Relaxed surfaces of Co2O3 (Fddd)

Miller indices refer to the conventional cell with roughly a = 7.7 Å, b = 5.4 Å, c = 16.3 Å. A slab's termination, or an adsorbate's site, needn't be the most stable one. Unless it was free, the lattice is the bulk crystal's, which may come from another functional.

A (100) slab with NH3 added as an adsorbate (32 Co, 3 H, 1 N and 48 O atoms, net moment 34 μB), relaxed in r2SCAN+U with the first 20 atoms held:
84
Lattice="2.8145 8.3065 0 -11.2578 0 0 0 0 20.0951" pbc="T T F"
O -7.543 4.985 5.394
O -1.909 4.989 5.369
O -7.95 7.471 5.368
O -2.317 7.475 5.391
Co -6.307 0.645 5.774
Co -0.675 0.644 5.769
Co -6.367 3.509 5.775
Co -0.739 3.51 5.77
Co -9.072 6.06 5.806
Co -3.442 6.061 5.812
Co -6.417 6.4 5.813
Co -0.787 6.401 5.807
O -7.562 2.072 5.877
O -5.112 2.082 5.877
O -1.933 2.072 5.875
O 0.517 2.082 5.875
O -5.048 4.967 5.897
O 0.578 4.966 5.898
O -4.81 7.492 5.897
O 0.821 7.494 5.897
O -6.465 0.784 7.762
O -0.835 0.782 7.756
Co -10.575 2.009 7.793
Co -4.944 2.006 7.794
Co -7.726 2.147 7.795
Co -2.097 2.141 7.791
O -6.204 3.369 7.76
O -0.58 3.369 7.756
Co -4.925 4.837 7.82
Co 0.697 4.842 7.823
Co -4.928 7.621 7.825
Co 0.698 7.621 7.827
O -9.033 0.784 7.909
O -3.409 0.775 7.916
O -9.269 3.373 7.903
O -3.635 3.368 7.898
O -6.167 6.211 7.881
O -3.685 6.25 7.873
O -0.545 6.219 7.885
O 1.938 6.247 7.881
O -10.389 2.062 9.723
O -7.911 2.1 9.725
O -4.75 2.064 9.721
O -2.273 2.092 9.715
O -4.812 4.926 9.688
O 0.817 4.939 9.693
O -5.045 7.52 9.698
O 0.585 7.523 9.703
Co -9.144 0.688 9.779
Co -3.512 0.686 9.796
Co -9.153 3.475 9.774
Co -3.51 3.471 9.767
O -7.873 4.939 9.843
O -2.233 4.939 9.826
Co -6.35 6.161 9.805
Co -0.718 6.159 9.821
Co -3.506 6.285 9.81
Co 2.125 6.301 9.806
O -7.611 7.524 9.839
O -1.991 7.522 9.938
O -9.267 0.824 11.716
O -3.598 0.842 11.716
O -9.038 3.361 11.707
O -3.38 3.356 11.699
O -8.962 6.24 11.731
O -6.516 6.24 11.731
O -3.36 6.155 11.706
O -0.828 6.184 11.728
Co -7.679 1.947 11.803
Co -2.022 1.932 11.794
Co -5.005 2.277 11.754
Co 0.626 2.251 11.786
Co -7.713 4.813 11.83
Co -2.062 4.804 11.822
Co -7.768 7.674 11.82
Co -2.166 7.649 11.93
O -6.166 0.845 12.122
O -0.503 0.847 12.213
O -6.547 3.337 12.249
O -0.89 3.335 12.239
N -1.804 7.44 14.036
H -0.895 6.992 14.089
H -4.576 0.021 14.521
H -2.49 6.853 14.496

A (100) slab with NH3 added as an adsorbate (32 Co, 3 H, 1 N and 48 O atoms, net moment 32 μB), relaxed in r2SCAN+U with the first 20 atoms held:
84
Lattice="2.8145 8.3065 0 -11.2578 0 0 0 0 20.0951" pbc="T T F"
O -7.543 4.985 5.394
O -1.909 4.989 5.369
O -7.95 7.471 5.368
O -2.317 7.475 5.391
Co -6.307 0.645 5.774
Co -0.675 0.644 5.769
Co -6.367 3.509 5.775
Co -0.739 3.51 5.77
Co -9.072 6.06 5.806
Co -3.442 6.061 5.812
Co -6.417 6.4 5.813
Co -0.787 6.401 5.807
O -7.562 2.072 5.877
O -5.112 2.082 5.877
O -1.933 2.072 5.875
O 0.517 2.082 5.875
O -5.048 4.967 5.897
O 0.578 4.966 5.898
O -4.81 7.492 5.897
O 0.821 7.494 5.897
O -6.465 0.784 7.764
O -0.834 0.781 7.755
Co -10.576 2.007 7.793
Co -4.941 2.01 7.797
Co -7.729 2.145 7.791
Co -2.096 2.141 7.791
O -6.204 3.37 7.762
O -0.58 3.368 7.756
Co -4.922 4.836 7.826
Co 0.695 4.842 7.823
Co -4.93 7.62 7.826
Co 0.701 7.623 7.825
O -9.036 0.781 7.901
O -3.407 0.779 7.911
O -9.274 3.372 7.903
O -3.631 3.37 7.908
O -6.167 6.208 7.882
O -0.547 6.223 7.889
O 1.937 6.246 7.88
O -3.685 6.251 7.887
O -10.394 2.054 9.722
O -7.918 2.094 9.712
O -4.744 2.066 9.724
O -2.267 2.082 9.717
O -4.802 4.929 9.701
O 0.807 4.944 9.693
O -5.049 7.517 9.699
O 0.589 7.528 9.7
Co -9.154 0.679 9.774
Co -3.511 0.687 9.788
Co -9.16 3.463 9.776
Co -3.498 3.468 9.781
O -7.878 4.931 9.848
O -2.232 4.953 9.833
Co -6.352 6.151 9.81
Co -0.711 6.163 9.81
Co -3.508 6.295 9.815
Co 2.126 6.297 9.809
O -7.611 7.513 9.85
O -2.005 7.538 9.967
O -9.259 0.793 11.701
O -3.616 0.76 11.702
O -9.034 3.333 11.7
O -3.354 3.339 11.717
O -8.969 6.224 11.734
O -6.509 6.207 11.733
O -0.824 6.216 11.721
O -3.314 6.259 11.719
Co -1.988 1.845 11.784
Co -7.646 1.883 11.751
Co 0.645 2.229 11.819
Co -5.014 2.287 11.757
Co -7.726 4.787 11.838
Co -2.042 4.773 11.814
Co -7.752 7.64 11.843
Co -2.076 7.602 11.848
O -6.122 0.794 12.144
O -0.873 3.309 12.21
O -0.452 0.8 12.283
O -6.576 3.323 12.251
N -2.011 7.511 13.817
H -2.798 6.956 14.136
H -1.137 7.089 14.112
H -4.916 0.144 14.186

A (100) slab with NH3 added as an adsorbate (32 Co, 3 H, 1 N and 48 O atoms, net moment 30 μB), relaxed in r2SCAN+U with the first 20 atoms held:
84
Lattice="2.8145 8.3065 0 -11.2578 0 0 0 0 20.0951" pbc="T T F"
O -7.543 4.985 5.394
O -1.909 4.989 5.369
O -7.95 7.471 5.368
O -2.317 7.475 5.391
Co -6.307 0.645 5.774
Co -0.675 0.644 5.769
Co -6.367 3.509 5.775
Co -0.739 3.51 5.77
Co -9.072 6.06 5.806
Co -3.442 6.061 5.812
Co -6.417 6.4 5.813
Co -0.787 6.401 5.807
O -7.562 2.072 5.877
O -5.112 2.082 5.877
O -1.933 2.072 5.875
O 0.517 2.082 5.875
O -5.048 4.967 5.897
O 0.578 4.966 5.898
O -4.81 7.492 5.897
O 0.821 7.494 5.897
O -6.465 0.783 7.761
O -0.836 0.782 7.756
Co -10.576 2.008 7.792
Co -4.944 2.006 7.795
Co -7.727 2.145 7.789
Co -2.098 2.141 7.791
O -6.204 3.369 7.76
O -0.58 3.369 7.756
Co -4.922 4.838 7.823
Co 0.696 4.841 7.823
Co -4.927 7.62 7.824
Co 0.698 7.62 7.827
O -9.034 0.781 7.901
O -3.41 0.775 7.912
O -9.271 3.371 7.902
O -3.635 3.368 7.906
O -6.165 6.21 7.881
O -0.546 6.22 7.885
O 1.938 6.246 7.881
O -3.683 6.25 7.879
O -10.389 2.058 9.723
O -7.91 2.092 9.711
O -4.751 2.059 9.726
O -2.272 2.09 9.716
O -4.807 4.93 9.695
O 0.819 4.935 9.693
O -5.044 7.52 9.698
O 0.587 7.522 9.704
Co -9.148 0.681 9.772
Co -3.514 0.683 9.79
Co -9.152 3.466 9.772
Co -3.516 3.466 9.776
O -7.869 4.933 9.836
O -2.236 4.936 9.834
Co -6.348 6.158 9.804
Co -0.714 6.158 9.823
Co -3.504 6.295 9.818
Co 2.127 6.296 9.805
O -7.61 7.519 9.839
O -1.996 7.534 9.98
O -9.257 0.809 11.701
O -3.613 0.811 11.708
Co -7.639 1.914 11.75
O -9.014 3.332 11.709
O -3.382 3.33 11.713
O -8.953 6.219 11.734
O -6.508 6.231 11.726
O -3.291 6.204 11.724
O -0.822 6.183 11.73
Co -2.018 1.907 11.779
Co -4.989 2.219 11.769
Co 0.643 2.23 11.8
Co -7.697 4.792 11.816
Co -2.052 4.794 11.804
Co -7.765 7.659 11.823
Co -2.067 7.601 11.86
O -6.128 0.844 12.16
O -0.496 0.833 12.238
O -6.511 3.311 12.194
O -0.885 3.306 12.199
N -2.027 7.496 13.819
H -2.806 6.918 14.116
H -1.154 7.079 14.123
H -4.953 0.108 14.232

A (100) slab (32 Co and 48 O atoms, net moment 32 μB), relaxed in r2SCAN+U with the first 20 atoms held:
80
Lattice="2.8145 8.3065 0 -11.2578 0 0 0 0 20.0951" pbc="T T F"
O -7.543 4.985 5.394
O -1.909 4.989 5.369
O -7.95 7.471 5.368
O -2.317 7.475 5.391
Co -6.307 0.645 5.774
Co -0.675 0.644 5.769
Co -6.367 3.509 5.775
Co -0.739 3.51 5.77
Co -9.072 6.06 5.806
Co -3.442 6.061 5.812
Co -6.417 6.4 5.813
Co -0.787 6.401 5.807
O -7.562 2.072 5.877
O -5.112 2.082 5.877
O -1.933 2.072 5.875
O 0.517 2.082 5.875
O -5.048 4.967 5.897
O 0.578 4.966 5.898
O -4.81 7.492 5.897
O 0.821 7.494 5.897
O -6.466 0.784 7.76
O -0.837 0.784 7.756
Co -10.576 2.009 7.794
Co -4.946 2.008 7.795
Co -7.728 2.145 7.794
Co -2.098 2.144 7.791
O -6.207 3.369 7.76
O -0.58 3.369 7.756
Co -4.928 4.838 7.824
Co 0.7 4.839 7.824
Co -4.93 7.621 7.824
Co 0.699 7.621 7.824
O -9.034 0.782 7.904
O -3.405 0.783 7.903
O -9.269 3.37 7.906
O -3.639 3.371 7.905
O -6.17 6.213 7.88
O -3.69 6.247 7.881
O -0.54 6.214 7.879
O 1.938 6.246 7.88
O -10.392 2.06 9.722
O -7.912 2.091 9.72
O -4.762 2.061 9.722
O -2.281 2.091 9.719
O -4.811 4.935 9.696
O 0.817 4.936 9.697
O -5.047 7.523 9.697
O 0.582 7.524 9.697
Co -9.153 0.684 9.776
Co -3.523 0.685 9.775
Co -9.154 3.466 9.778
Co -3.523 3.466 9.777
O -7.873 4.936 9.84
O -2.244 4.937 9.839
Co -6.354 6.161 9.807
Co -0.725 6.162 9.805
Co -3.506 6.297 9.807
Co 2.123 6.297 9.807
O -7.616 7.522 9.843
O -1.987 7.524 9.843
O -9.271 0.812 11.703
O -3.642 0.812 11.701
O -9.029 3.335 11.71
O -3.399 3.336 11.709
O -8.97 6.223 11.726
O -6.522 6.234 11.724
O -3.341 6.222 11.725
O -0.893 6.236 11.724
Co -7.661 1.909 11.784
Co -2.032 1.909 11.783
Co -5.003 2.237 11.802
Co 0.626 2.235 11.804
Co -7.714 4.796 11.825
Co -2.083 4.796 11.824
Co -7.777 7.66 11.83
Co -2.149 7.661 11.828
O -6.133 0.833 12.234
O -0.504 0.833 12.235
O -6.53 3.316 12.195
O -0.899 3.315 12.194
